Relaxed point defects in In7AlAs8 (F-43m)

Each is one defect in a periodic cell, named by the atoms that it adds and removes. Nearby atoms may have rearranged, and its site needn't be the most stable one. Unless it was free, the lattice is the bulk crystal's, which may come from another functional.

Mg in place of one Al atom (Al7As64In56Mg, charge -1), relaxed in r2SCAN+rVV10:
128
Lattice="-12.0546 0 12.0546 0 12.0546 12.0546 -12.0546 12.0546 0" pbc="T T T"
As -1.508 1.507 1.508
As -4.525 4.523 1.5
As -7.532 7.53 1.507
As -10.548 10.548 1.505
As -4.519 1.502 4.519
As -1.499 4.521 4.523
As -10.547 7.529 4.52
As -7.526 10.548 4.524
As -7.465 4.585 4.588
As -4.578 7.472 4.58
As -13.475 10.629 4.584
As -10.62 13.484 4.577
Al -6.028 6.038 6.026
In -9.044 9.044 6.033
Al -12.054 12.067 6.024
In -15.066 15.066 6.031
As -7.532 1.501 7.533
As -10.553 4.521 7.528
As -4.588 4.586 7.463
As -13.576 7.534 7.535
As -7.474 7.472 7.474
As -1.504 7.529 7.533
As -16.574 10.532 7.53
As -4.525 10.549 7.528
As -10.617 10.618 7.464
As -13.498 13.499 7.475
As -7.535 13.576 7.537
As -10.531 16.573 7.533
In -9.042 6.026 9.043
In -12.049 9.034 9.029
In -6.032 9.043 9.045
In -15.072 12.05 9.032
In -9.032 12.047 9.032
In -3.013 12.056 9.041
In -18.072 15.064 9.04
In -12.052 15.075 9.034
In -15.064 18.067 9.042
As -10.543 1.505 10.543
As -16.57 7.534 10.529
As -4.519 7.529 10.546
As -13.557 10.545 10.546
As -1.504 10.546 10.548
As -10.543 13.56 10.543
As -7.533 16.573 10.534
As -7.527 4.52 10.551
As -13.477 4.584 10.629
As -10.607 7.474 10.608
As -19.521 10.629 10.632
As -7.467 10.615 10.616
As -16.629 13.497 10.608
As -4.576 13.484 10.623
As -13.489 16.637 10.616
As -10.623 19.531 10.625
In -21.092 9.043 12.047
In -12.054 0.003 12.053
Al -12.054 6.036 12.052
In -15.074 9.034 12.054
In -9.03 9.033 12.052
Al -18.082 12.066 12.052
In -12.052 12.055 12.053
Al -6.027 12.066 12.053
In -21.096 15.067 12.062
In -15.068 15.072 12.051
In -9.035 15.075 12.055
In -18.079 18.081 12.071
Al -12.055 18.092 12.054
In -15.069 21.096 12.062
As -10.63 4.586 13.474
As -13.498 7.473 13.498
As -16.64 10.616 13.488
As -4.587 10.63 13.474
As -19.529 13.483 13.485
As -7.476 13.498 13.499
As -10.617 16.639 13.488
As -13.484 19.529 13.485
As -7.534 7.532 13.576
As -10.547 10.545 13.558
As -13.561 13.558 13.563
As -16.571 16.57 13.571
In -15.064 6.028 15.065
In -18.071 9.044 15.063
In -12.053 9.032 15.075
In -15.072 12.044 15.073
In -9.032 12.049 15.074
In -21.094 12.057 15.068
In -24.096 15.068 15.063
In -18.119 15.057 15.059
In -12.048 15.073 15.071
In -6.032 15.066 15.066
In -21.1 18.032 15.057
In -15.056 18.115 15.057
In -9.042 18.067 15.065
In -18.036 21.103 15.055
In -12.06 21.096 15.068
In -15.066 24.092 15.064
As -10.528 7.532 16.57
As -7.531 10.53 16.574
As -13.489 10.613 16.64
As -10.607 13.496 16.632
As -16.568 13.572 16.57
As -19.571 16.582 16.586
As -13.571 16.569 16.573
As -16.575 19.58 16.576
In -21.1 15.059 18.038
In -15.055 21.105 18.037
In -15.062 9.042 18.075
In -18.081 12.075 18.082
Al -12.054 12.064 18.081
In -15.058 15.057 18.123
In -9.04 15.064 18.075
In -24.09 18.083 18.081
Mg -18.083 18.095 18.083
In -12.072 18.083 18.08
In -21.104 21.104 18.121
In -18.081 24.094 18.08
As -10.632 10.629 19.519
As -13.485 13.482 19.531
As -16.587 16.584 19.572
As -19.585 19.583 19.588
In -18.036 15.06 21.102
In -12.062 15.067 21.098
In -15.058 18.034 21.101
In -21.105 18.12 21.107
In -24.098 21.097 21.093
In -18.12 21.106 21.105
In -21.095 24.091 21.095
In -15.064 15.068 24.099
In -18.082 18.085 24.091
